Relaxed structures from a DFT study of interstitial H near the interface of nitrided SiO2 on the polar faces of 4H-SiC

They can include metastable forms and reference structures, such as a clean host or a free molecule. Learned potentials proposed many of the starting structures, and made any amorphous part.

A periodic cell (C83H4N13O62Si122, charge -1), relaxed in r2SCAN:
284
Lattice="11.0972 0 0 -0.4268 11.089 0 -0.4669 -0.38 26.8402" pbc="T T T"
C 7.979 0.715 0.554
C 2.019 2.079 0.721
C 3.275 7.305 0.715
C 0.195 7.967 0.713
C 10.121 2.954 0.808
C 6.333 6.528 0.769
N 4.997 1.391 0.931
C 1.206 5.075 0.873
N 8.368 8.8 0.898
N 5.399 9.58 0.876
N 10.536 10.985 0.907
N 7.087 3.622 0.981
N 4.186 4.299 0.982
N 9.243 5.839 1.019
N 2.442 10.264 0.953
Si 9.721 1.149 1.318
Si 5.02 7.867 1.291
Si 10.037 9.305 1.315
Si 7.097 10.021 1.265
Si 1.569 0.34 1.367
Si 6.674 1.915 1.36
Si 3.75 2.603 1.371
Si 0.756 3.348 1.434
Si 8.769 4.149 1.442
Si 5.835 4.79 1.448
Si 2.936 5.529 1.438
Si 8.041 7.09 1.415
Si 1.984 8.567 1.352
Si 4.132 10.771 1.371
Si -0.166 6.265 1.482
C 9.676 1.145 3.221
C 6.703 1.868 3.249
C 4.987 7.785 3.206
C 1.985 8.511 3.243
C 10.117 9.253 3.223
C 7.122 10.04 3.193
C 1.571 0.391 3.256
C 3.706 2.603 3.265
C 0.739 3.346 3.299
C 8.824 4.1 3.306
C 5.849 4.839 3.311
C 2.875 5.575 3.303
C -0.126 6.299 3.329
C 7.973 7.069 3.287
C 4.136 10.745 3.256
Si 6.27 0.151 3.886
Si 3.281 0.881 3.899
Si 0.293 1.616 3.892
Si 8.4 2.364 3.898
Si 5.42 3.1 3.907
Si 2.447 3.84 3.921
Si 10.541 4.572 3.932
Si 7.55 5.34 3.931
Si 4.577 6.074 3.914
Si 1.585 6.798 3.919
Si 9.683 7.55 3.917
Si 6.693 8.309 3.87
Si 3.704 9.017 3.874
Si 0.714 9.752 3.885
Si 8.83 10.499 3.857
C 6.272 0.146 5.785
C 3.285 0.881 5.79
C 0.294 1.616 5.78
C 8.407 2.36 5.788
C 5.427 3.102 5.792
C 2.442 3.842 5.8
C 10.543 4.577 5.807
C 7.553 5.333 5.808
C 4.576 6.072 5.798
C 1.583 6.799 5.804
C 9.683 7.546 5.799
C 6.69 8.291 5.775
C 3.707 9.012 5.778
C 0.721 9.745 5.778
C 8.83 10.489 5.76
Si 1.576 0.379 6.404
Si 9.685 1.118 6.401
Si 6.702 1.868 6.422
Si 3.723 2.608 6.416
Si 0.731 3.343 6.415
Si 8.828 4.093 6.415
Si 5.848 4.832 6.428
Si 2.872 5.571 6.422
Si -0.133 6.312 6.419
Si 7.974 7.058 6.427
Si 4.99 7.792 6.425
Si 2.003 8.521 6.429
Si 10.112 9.267 6.419
Si 7.123 10.007 6.413
Si 4.137 10.738 6.418
C 1.579 0.372 8.278
C 9.686 1.11 8.276
C 6.704 1.87 8.307
C 3.729 2.61 8.289
C 0.732 3.343 8.289
C 8.824 4.096 8.282
C 5.846 4.828 8.312
C 2.876 5.568 8.294
C -0.137 6.316 8.289
C 7.978 7.052 8.316
C 4.99 7.784 8.312
C 2.003 8.518 8.321
C 10.115 9.266 8.308
C 7.124 10 8.303
C 4.138 10.734 8.309
Si -0.12 -0.101 8.942
Si 7.982 0.634 8.94
Si 4.995 1.374 8.943
Si 2.031 2.085 8.892
Si 10.089 2.844 8.874
Si 7.129 3.6 8.944
Si 1.161 5.102 8.895
Si 9.265 5.811 8.943
Si 4.142 4.332 8.953
Si 6.269 6.553 8.954
Si 3.285 7.285 8.963
Si 0.288 8.028 8.96
Si 8.409 8.778 8.95
Si 5.417 9.501 8.953
Si 2.428 10.244 8.955
C 2.042 2.071 10.747
C 10.081 2.838 10.717
C 1.164 5.111 10.747
C -0.112 -0.096 10.842
C 7.983 0.636 10.832
C 4.992 1.374 10.831
C 7.138 3.603 10.834
C 9.271 5.806 10.838
C 6.273 6.55 10.846
C 8.412 8.783 10.841
C 5.412 9.489 10.849
C 4.148 4.331 10.852
C 3.278 7.274 10.863
C 0.278 8.022 10.862
C 2.425 10.239 10.853
Si 0.73 3.341 11.152
Si 9.703 1.143 11.443
Si 6.697 1.878 11.449
Si 1.59 0.395 11.508
Si 3.701 2.605 11.468
Si 8.866 4.07 11.451
Si 5.863 4.826 11.491
Si 2.844 5.539 11.496
Si -0.118 6.278 11.505
Si 7.99 7.05 11.454
Si 4.982 7.756 11.506
Si 1.986 8.509 11.488
Si 10.118 9.281 11.495
Si 7.117 10.002 11.469
Si 4.139 10.735 11.464
C 0.728 3.329 12.87
C 9.714 1.162 13.333
C 6.682 1.889 13.315
C 8 7.058 13.314
C 1.975 8.509 13.349
C 4.139 10.726 13.345
C 3.685 2.612 13.371
C 8.901 4.053 13.364
C 5.902 4.835 13.399
C 2.826 5.494 13.415
C -0.113 6.251 13.442
C 4.964 7.728 13.424
C 10.11 9.307 13.401
C 7.107 10.009 13.353
C 1.59 0.41 13.484
Si 0.348 1.823 13.878
Si 8.407 2.362 13.93
Si 2.199 3.728 13.899
Si -0.371 4.376 13.924
Si 7.662 5.333 13.948
Si 3.68 9.002 13.935
Si 6.251 0.165 13.953
Si 3.328 0.891 14.007
Si 5.418 3.133 13.999
Si 9.688 7.57 13.984
Si 6.698 8.261 13.987
Si 8.804 10.546 13.968
Si 4.541 5.964 14.064
Si 1.597 6.763 14.077
Si 0.716 9.74 14.095
C 0.698 3.217 15.179
H 6.708 8.26 15.466
O 3.63 0.98 15.63
O 8.383 2.199 15.569
O 7.939 5.456 15.557
O 3.494 9.037 15.552
O 8.544 10.745 15.601
N 6.293 0.418 15.697
O 4.563 5.684 15.702
N 9.519 7.741 15.687
N 5.371 3.109 15.761
N 1.717 6.884 15.779
N 0.737 9.449 15.838
Si 7.915 0.765 16.199
Si 5.045 1.47 16.301
H 0.674 3.169 16.259
Si 2.151 8.457 16.29
Si 9.04 6.268 16.455
Si 5.016 4.507 16.746
O 10.364 5.364 16.667
Si -0.521 8.625 16.735
H 1.598 4.726 16.795
Si 0.826 5.925 17.141
O 0.177 7.488 17.645
O 6.125 5.19 17.727
O 7.905 0.894 17.779
O 8.264 6.729 17.778
O 2.638 8.485 17.819
O 4.884 1.512 17.918
O 3.94 3.939 17.856
O 9.861 9.517 17.899
Si 6.894 6.362 18.527
O 5.992 7.707 18.679
O 0.275 0.598 18.825
Si 3.977 2.592 18.756
O 1.149 5.623 18.791
O 2.488 2.005 18.964
Si 10.028 10.399 19.226
Si 7.631 0.38 19.275
O 6.01 10.366 19.332
Si 2.478 8.875 19.358
O 2.108 10.452 19.415
Si 1.711 0.745 19.568
Si 5.54 8.85 19.735
O 8.57 10.779 19.743
O 7.401 5.843 19.97
O 3.957 8.768 20.009
Si 0.637 6.457 20.056
O 1.411 7.915 20.112
O 7.452 1.722 20.159
O 4.606 2.79 20.229
O 10.085 6.33 20.177
O -0.394 9.809 20.616
Si 8.784 5.563 20.768
O 8.92 3.927 20.862
O 6.245 8.474 21.14
O 1.393 0.89 21.171
Si 7.926 2.734 21.34
O 1.122 5.76 21.455
Si 5.118 2.635 21.744
Si 0.204 10.7 21.845
O 6.542 3.4 21.893
O 5.433 1.098 22.173
O 7.603 10.46 22.165
O 8.546 6.117 22.265
O 8.651 1.875 22.52
Si 6.614 9.233 22.496
O 10.53 0.083 22.804
O 3.983 3.156 22.763
O 1.26 9.939 22.817
Si 8.972 0.364 23.011
Si 1.264 5.838 23.034
O 5.315 9.831 23.252
Si 5.277 0.255 23.542
Si 7.705 6.632 23.512
O 2.337 6.96 23.486
O 7.34 8.192 23.456
O 1.812 4.416 23.56
O 6.358 5.745 23.678
O -0.118 6.174 23.791
O 3.719 0.248 23.89
Si 3.165 3.699 24.036
Si 2.031 10.387 24.172
O 8.617 0.034 24.579
O 6.131 0.88 24.794
O 4.17 4.716 24.796
O 8.594 6.554 24.846
O 4.577 7.356 24.758
Si 2.977 7.561 24.825
Si 5.272 5.891 24.851
O 2.565 9.097 24.965
O 1.498 0.16 25.139
O 2.632 2.565 25.067
Si 10.088 6.077 25.128
O -0.066 2.187 25.217
O 8.254 2.386 25.363
Si 7.593 0.88 25.521
O 9.954 4.49 25.482
Si 1.414 1.682 25.684
Si 9.719 2.93 25.831
O 2.494 6.732 26.143
O -0.319 7.171 26.148
O 6.12 5.862 26.222
H 0.783 4.705 26.623

A periodic cell (C83H4N13O62Si122, charge +1), relaxed in HSE06:
284
Lattice="11.0972 0 0 -0.4268 11.089 0 -0.4669 -0.38 26.8402" pbc="T T T"
C 7.983 0.702 0.571
C 2.025 2.062 0.741
C 3.283 7.293 0.718
C 0.199 7.947 0.708
C 10.125 2.939 0.83
C 6.332 6.519 0.775
C 1.209 5.061 0.895
N 8.368 8.788 0.921
N 5.4 9.567 0.901
N 10.539 10.971 0.93
N 5.002 1.378 0.958
N 7.09 3.609 1.004
N 4.189 4.286 1.006
N 9.243 5.825 1.04
N 2.445 10.25 0.973
Si 9.725 1.134 1.336
Si 5.022 7.856 1.313
Si 10.04 9.289 1.324
Si 7.098 10.008 1.283
Si 1.572 0.325 1.386
Si 6.677 1.904 1.378
Si 3.756 2.59 1.392
Si 8.041 7.078 1.431
Si 1.986 8.552 1.359
Si 4.134 10.759 1.393
Si 0.76 3.333 1.452
Si 8.77 4.137 1.46
Si 5.837 4.779 1.463
Si 2.941 5.518 1.452
Si -0.166 6.251 1.495
C 9.678 1.134 3.238
C 4.987 7.775 3.225
C 10.12 9.24 3.235
C 7.123 10.031 3.21
C 1.573 0.38 3.275
C 6.705 1.857 3.268
C 3.708 2.593 3.285
C 0.741 3.335 3.318
C 8.826 4.089 3.326
C 5.851 4.83 3.328
C 2.877 5.566 3.319
C -0.126 6.289 3.345
C 7.972 7.058 3.304
C 1.986 8.498 3.254
C 4.136 10.734 3.277
Si 6.271 0.142 3.898
Si 3.281 0.871 3.911
Si 0.294 1.605 3.903
Si 8.402 2.354 3.909
Si 5.422 3.091 3.917
Si 2.448 3.83 3.931
Si 10.542 4.561 3.941
Si 7.551 5.33 3.941
Si 4.578 6.065 3.924
Si 1.585 6.788 3.926
Si 9.683 7.54 3.924
Si 6.693 8.3 3.879
Si 3.703 9.007 3.883
Si 0.716 9.74 3.891
Si 8.832 10.488 3.864
C 6.27 0.139 5.799
C 3.284 0.874 5.805
C 0.294 1.608 5.795
C 8.406 2.352 5.801
C 5.427 3.095 5.806
C 2.442 3.835 5.815
C 10.543 4.57 5.821
C 7.551 5.326 5.821
C 4.575 6.065 5.811
C 1.582 6.792 5.816
C 9.681 7.539 5.81
C 6.689 8.284 5.787
C 3.705 9.005 5.79
C 0.721 9.737 5.789
C 8.83 10.481 5.771
Si 1.575 0.371 6.405
Si 9.683 1.111 6.402
Si 6.701 1.861 6.425
Si 3.722 2.601 6.419
Si 0.73 3.336 6.417
Si 8.827 4.085 6.415
Si 5.846 4.825 6.429
Si 2.871 5.564 6.422
Si -0.135 6.306 6.417
Si 7.972 7.052 6.426
Si 4.989 7.786 6.425
Si 2.002 8.515 6.429
Si 10.111 9.26 6.418
Si 7.123 10 6.414
Si 4.136 10.73 6.42
C 1.578 0.367 8.289
C 9.683 1.106 8.284
C 6.7 1.865 8.318
C 3.728 2.605 8.301
C 0.73 3.338 8.302
C 8.82 4.091 8.29
C 5.842 4.823 8.321
C 2.872 5.564 8.304
C -0.14 6.311 8.297
C 7.975 7.047 8.323
C 4.987 7.78 8.32
C 2 8.514 8.331
C 10.113 9.263 8.315
C 7.121 9.997 8.312
C 4.134 10.729 8.32
Si -0.123 -0.102 8.936
Si 7.98 0.631 8.937
Si 4.992 1.368 8.942
Si 2.029 2.08 8.889
Si 10.085 2.839 8.868
Si 7.125 3.595 8.939
Si 4.139 4.328 8.948
Si 1.157 5.098 8.888
Si 9.261 5.807 8.933
Si 6.266 6.548 8.945
Si 0.285 8.025 8.949
Si 8.405 8.775 8.941
Si 5.415 9.498 8.948
Si 3.283 7.282 8.953
Si 2.425 10.239 8.953
C 10.077 2.838 10.72
C -0.115 -0.094 10.845
C 7.982 0.637 10.837
C 4.986 1.369 10.841
C 2.039 2.07 10.754
C 7.131 3.601 10.838
C 1.158 5.111 10.754
C 9.264 5.804 10.841
C 6.269 6.547 10.846
C 8.407 8.783 10.838
C 4.141 4.33 10.863
C 3.275 7.273 10.864
C 0.273 8.022 10.864
C 5.407 9.487 10.853
C 2.418 10.235 10.869
Si 0.724 3.335 11.14
Si 9.701 1.147 11.435
Si 6.694 1.876 11.441
Si 8.859 4.065 11.437
Si 7.983 7.052 11.433
Si 1.582 0.399 11.498
Si 3.698 2.601 11.46
Si 5.859 4.825 11.477
Si 2.839 5.542 11.471
Si -0.13 6.281 11.474
Si 4.982 7.754 11.488
Si 1.982 8.502 11.465
Si 10.109 9.286 11.47
Si 7.113 10.004 11.454
Si 4.135 10.73 11.46
C 0.725 3.33 12.867
C 9.72 1.175 13.338
C 6.677 1.888 13.313
C 7.99 7.061 13.302
C 7.102 10.013 13.344
C 3.681 2.616 13.374
C 8.897 4.053 13.36
C 5.898 4.833 13.403
C 2.817 5.505 13.424
C 4.962 7.721 13.419
C 1.966 8.493 13.364
C 10.103 9.316 13.387
C 4.13 10.714 13.357
C 1.585 0.419 13.499
C -0.14 6.258 13.453
Si 6.25 0.167 13.948
Si 0.348 1.841 13.891
Si 8.399 2.359 13.928
Si 2.202 3.728 13.878
Si -0.382 4.378 13.895
Si 7.659 5.333 13.919
Si 9.661 7.591 13.95
Si 3.687 8.988 13.921
Si 8.793 10.562 13.946
Si 3.329 0.893 14.008
Si 5.415 3.126 13.991
Si 4.55 5.96 14.039
Si 1.559 6.749 13.982
Si 6.695 8.269 13.969
Si 0.709 9.746 14.044
C 0.728 3.307 15.184
H 6.708 8.258 15.45
O 7.943 5.456 15.536
O 3.635 0.969 15.632
O 8.384 2.19 15.567
O 3.485 8.92 15.553
O 8.547 10.739 15.583
N 6.294 0.417 15.691
O 4.447 5.656 15.701
N 9.503 7.773 15.669
N 5.367 3.109 15.754
N 0.732 9.373 15.793
N 1.739 6.728 15.931
H 2.627 6.216 16.053
Si 7.916 0.757 16.196
Si 5.051 1.469 16.296
H 0.712 3.269 16.272
Si 2.139 8.512 16.33
Si 8.953 6.332 16.43
Si 5.003 4.486 16.741
O 10.332 5.452 16.721
Si 10.455 8.782 16.692
Si 0.547 6.228 17.271
O 6.107 5.213 17.683
O 8.203 6.798 17.748
O 0.055 7.696 17.694
O 7.903 0.867 17.773
O 3.917 3.936 17.849
O 2.591 8.451 17.843
O 9.799 9.7 17.834
O 4.893 1.526 17.909
Si 6.86 6.365 18.532
O 1.141 5.647 18.657
O 5.938 7.682 18.712
O 0.263 0.671 18.841
Si 3.987 2.585 18.768
O 2.501 1.991 18.956
Si 10.007 10.483 19.235
Si 7.608 0.379 19.276
O 6.004 10.346 19.318
Si 2.456 8.873 19.393
O 2.05 10.432 19.382
Si 1.704 0.757 19.583
Si 5.524 8.85 19.762
O 8.552 10.807 19.768
O 7.437 5.805 19.92
O 3.933 8.783 20.012
O 7.417 1.723 20.14
O 10.132 6.215 20.133
Si 0.667 6.381 20.089
O 1.411 7.84 20.089
O 4.603 2.786 20.233
O -0.38 9.839 20.576
Si 8.789 5.51 20.765
O 8.914 3.886 20.858
O 1.41 0.889 21.178
O 6.217 8.471 21.156
Si 7.906 2.704 21.344
O 1.183 5.67 21.436
Si 5.115 2.617 21.758
Si 0.202 10.705 21.85
O 6.534 3.391 21.882
O 5.438 1.085 22.184
O 8.552 6.122 22.225
O 7.615 10.422 22.168
O 8.627 1.841 22.508
Si 6.614 9.215 22.519
O 10.519 0.082 22.783
O 3.98 3.131 22.764
O 1.256 9.938 22.808
Si 8.961 0.34 23.02
Si 1.286 5.78 23.046
O 5.329 9.825 23.271
O 7.343 8.157 23.447
Si 7.723 6.605 23.507
O 2.331 6.924 23.48
Si 5.285 0.245 23.561
O 1.833 4.368 23.561
O 6.392 5.708 23.693
O -0.106 6.114 23.773
O 3.724 0.222 23.885
Si 3.186 3.663 24.057
Si 2.032 10.371 24.174
O 8.609 0.016 24.58
O 4.579 7.322 24.697
O 6.138 0.873 24.805
O 4.195 4.686 24.794
O 8.632 6.535 24.818
Si 2.987 7.534 24.815
Si 5.287 5.87 24.85
O 2.557 9.065 24.937
O 1.507 0.146 25.14
O 2.649 2.539 25.087
Si 10.113 6.049 25.131
O -0.05 2.175 25.241
O 8.275 2.362 25.377
Si 7.599 0.867 25.538
O 9.967 4.472 25.502
Si 1.425 1.663 25.705
Si 9.733 2.912 25.854
O 6.101 5.881 26.236
O 2.538 6.726 26.154
O -0.307 7.141 26.157
H 0.781 4.686 26.645

A periodic cell (C83H4N13O62Si122, net moment 1 μB), relaxed in HSE06:
284
Lattice="11.0972 0 0 -0.4268 11.089 0 -0.4669 -0.38 26.8402" pbc="T T T"
C 7.992 0.7 0.561
C 2.034 2.06 0.733
C 3.29 7.291 0.707
C 0.207 7.943 0.694
C 10.133 2.938 0.821
C 6.338 6.517 0.767
C 1.217 5.058 0.886
N 8.376 8.786 0.912
N 5.408 9.566 0.893
N 10.547 10.969 0.921
N 5.009 1.376 0.95
N 7.098 3.607 0.995
N 4.197 4.283 0.998
N 9.25 5.822 1.031
N 2.453 10.248 0.965
Si 9.733 1.133 1.329
Si 5.028 7.854 1.306
Si 1.993 8.549 1.349
Si 10.048 9.286 1.315
Si 7.106 10.007 1.276
Si 1.58 0.323 1.379
Si 6.685 1.901 1.371
Si 3.763 2.588 1.386
Si 0.769 3.331 1.445
Si 2.948 5.516 1.445
Si 8.048 7.075 1.423
Si 4.141 10.757 1.386
Si 8.778 4.135 1.453
Si 5.845 4.777 1.456
Si -0.159 6.248 1.485
C 9.685 1.133 3.229
C 4.994 7.773 3.217
C 1.993 8.496 3.244
C 10.127 9.237 3.225
C 7.13 10.029 3.202
C 1.58 0.378 3.266
C 6.713 1.855 3.259
C 3.715 2.591 3.277
C 0.748 3.333 3.309
C 8.833 4.087 3.317
C 5.858 4.828 3.319
C 2.884 5.565 3.311
C -0.119 6.287 3.334
C 7.979 7.056 3.295
C 4.143 10.733 3.269
Si 6.278 0.14 3.893
Si 3.288 0.869 3.906
Si 0.301 1.604 3.898
Si 8.409 2.352 3.903
Si 5.429 3.089 3.912
Si 2.455 3.829 3.926
Si 10.549 4.56 3.935
Si 7.558 5.328 3.935
Si 4.585 6.063 3.919
Si 1.592 6.787 3.921
Si 9.69 7.538 3.918
Si 6.699 8.298 3.874
Si 3.71 9.005 3.878
Si 0.723 9.738 3.886
Si 8.839 10.486 3.858
C 6.276 0.138 5.791
C 3.29 0.873 5.797
C 0.3 1.607 5.787
C 8.412 2.35 5.793
C 5.433 3.093 5.798
C 2.448 3.834 5.807
C 10.549 4.569 5.812
C 7.558 5.325 5.813
C 4.581 6.063 5.803
C 1.588 6.791 5.808
C 9.688 7.537 5.801
C 6.695 8.283 5.779
C 3.71 9.003 5.782
C 0.727 9.736 5.781
C 8.836 10.479 5.762
Si 1.581 0.37 6.403
Si 9.69 1.109 6.399
Si 6.707 1.859 6.422
Si 3.728 2.6 6.417
Si 0.736 3.335 6.414
Si 8.833 4.084 6.411
Si 5.852 4.824 6.427
Si 2.876 5.563 6.421
Si -0.128 6.304 6.415
Si 7.978 7.05 6.424
Si 4.994 7.784 6.423
Si 2.007 8.513 6.428
Si 10.117 9.258 6.416
Si 7.129 9.999 6.411
Si 4.141 10.729 6.418
C 1.583 0.365 8.281
C 9.689 1.104 8.276
C 6.705 1.863 8.309
C 3.733 2.604 8.293
C 0.736 3.338 8.294
C 8.826 4.09 8.282
C 5.847 4.822 8.314
C 2.878 5.563 8.297
C -0.134 6.31 8.29
C 7.98 7.046 8.315
C 4.991 7.779 8.313
C 2.005 8.512 8.324
C 10.118 9.261 8.308
C 7.126 9.996 8.304
C 4.139 10.728 8.313
Si -0.117 -0.104 8.935
Si 7.986 0.63 8.934
Si 4.996 1.367 8.939
Si 2.035 2.079 8.887
Si 10.091 2.838 8.865
Si 7.13 3.594 8.936
Si 4.143 4.328 8.95
Si 1.163 5.098 8.89
Si 9.267 5.806 8.933
Si 6.271 6.548 8.945
Si 8.411 8.774 8.94
Si 5.419 9.496 8.947
Si 3.287 7.28 8.958
Si 0.291 8.023 8.952
Si 2.429 10.236 8.955
C 2.044 2.069 10.746
C 10.083 2.837 10.712
C 1.164 5.111 10.749
C -0.111 -0.095 10.838
C 7.986 0.636 10.829
C 4.99 1.368 10.832
C 7.136 3.6 10.829
C 9.27 5.803 10.833
C 6.273 6.547 10.839
C 8.412 8.782 10.831
C 5.411 9.486 10.845
C 4.145 4.331 10.856
C 3.277 7.272 10.862
C 0.277 8.02 10.859
C 2.421 10.231 10.864
Si 0.73 3.337 11.139
Si 9.707 1.146 11.434
Si 6.698 1.875 11.437
Si 8.864 4.066 11.435
Si 7.989 7.05 11.433
Si 1.588 0.397 11.501
Si 3.702 2.602 11.46
Si 5.864 4.824 11.477
Si 2.842 5.543 11.489
Si -0.123 6.278 11.488
Si 4.983 7.753 11.492
Si 1.982 8.497 11.484
Si 10.115 9.283 11.473
Si 7.117 10.002 11.451
Si 4.137 10.728 11.459
C 0.731 3.332 12.863
C 9.724 1.174 13.331
C 6.681 1.888 13.305
C 7.996 7.062 13.296
C 7.105 10.013 13.335
C 4.132 10.715 13.348
C 3.685 2.616 13.367
C 8.901 4.052 13.352
C 5.904 4.835 13.39
C 2.821 5.505 13.426
C -0.132 6.255 13.44
C 4.964 7.724 13.412
C 1.963 8.488 13.368
C 10.107 9.317 13.381
C 1.588 0.421 13.487
Si 6.25 0.165 13.939
Si 0.355 1.844 13.887
Si 8.403 2.36 13.92
Si 2.207 3.738 13.879
Si -0.376 4.384 13.891
Si 7.664 5.335 13.918
Si 3.679 8.986 13.924
Si 8.798 10.558 13.94
Si 3.331 0.892 14
Si 5.418 3.131 13.985
Si 9.674 7.587 13.953
Si 6.696 8.267 13.963
Si 4.549 5.963 14.052
Si 1.563 6.736 14.08
Si 0.712 9.747 14.062
C 0.731 3.302 15.176
H 6.71 8.261 15.443
O 7.963 5.459 15.529
O 3.479 8.947 15.546
O 3.637 0.975 15.623
O 8.384 2.193 15.558
O 8.543 10.743 15.573
N 6.294 0.417 15.679
N 5.371 3.108 15.745
O 4.547 5.675 15.691
N 9.503 7.785 15.665
N 0.728 9.435 15.807
N 1.628 6.806 15.858
Si 7.914 0.759 16.183
Si 5.053 1.471 16.284
H 0.714 3.273 16.264
Si 2.122 8.449 16.28
Si 8.993 6.326 16.424
Si 5.015 4.498 16.728
O 10.364 5.453 16.692
Si -0.623 8.785 16.693
Si 0.61 6.269 17.174
O 6.13 5.176 17.699
O 8.228 6.768 17.747
O 0.022 7.691 17.718
O 7.898 0.87 17.761
O 3.933 3.936 17.84
O 2.566 8.456 17.809
O 9.78 9.711 17.824
O 4.905 1.521 17.901
Si 6.888 6.336 18.523
O 1.163 5.667 18.598
O 5.974 7.658 18.716
O 0.301 0.667 18.811
Si 4.005 2.591 18.753
O 2.522 1.997 18.959
Si 10.025 10.497 19.209
Si 7.623 0.385 19.265
O 6.054 10.319 19.323
Si 2.46 8.865 19.35
O 2.08 10.433 19.399
Si 1.729 0.754 19.571
Si 5.535 8.828 19.745
O 9.024 -0.191 19.775
O 7.454 5.771 19.919
Si 0.692 6.372 20.023
O 3.944 8.772 19.962
O 7.388 1.725 20.132
O 10.158 6.172 20.124
O 1.424 7.841 20.079
O 4.621 2.787 20.224
H 8.65 8.291 20.15
O -0.366 9.85 20.558
Si 8.814 5.486 20.749
O 8.931 3.859 20.858
O 1.413 0.9 21.166
O 6.17 8.453 21.173
Si 7.908 2.691 21.333
O 1.209 5.671 21.394
Si 5.128 2.609 21.744
Si 0.213 10.71 21.829
O 6.545 3.381 21.892
O 5.444 1.074 22.178
O 8.568 6.093 22.217
O 7.628 10.389 22.151
O 8.623 1.816 22.494
Si 6.612 9.198 22.516
O 10.528 0.067 22.777
O 3.993 3.118 22.758
O 1.268 9.946 22.795
Si 8.967 0.317 22.999
Si 1.3 5.779 22.999
O 5.353 9.827 23.296
O 7.348 8.135 23.435
O 1.843 4.367 23.53
Si 7.737 6.585 23.49
O 2.342 6.917 23.462
Si 5.296 0.247 23.56
O 6.403 5.692 23.689
O -0.087 6.109 23.749
O 3.736 0.22 23.89
Si 3.19 3.662 24.037
Si 2.04 10.368 24.161
O 8.607 0.006 24.563
O 4.587 7.316 24.684
O 6.143 0.887 24.803
O 4.197 4.684 24.782
Si 5.294 5.864 24.838
O 8.648 6.524 24.802
Si 2.993 7.527 24.798
O 2.56 9.058 24.923
O 1.519 0.142 25.136
O 2.65 2.544 25.074
Si 10.133 6.045 25.108
O -0.042 2.167 25.234
O 8.289 2.358 25.366
Si 7.609 0.865 25.524
O 9.987 4.469 25.49
Si 1.435 1.659 25.695
Si 9.745 2.91 25.845
O 2.548 6.723 26.142
O -0.296 7.138 26.141
O 6.105 5.877 26.227
H 0.79 4.683 26.637
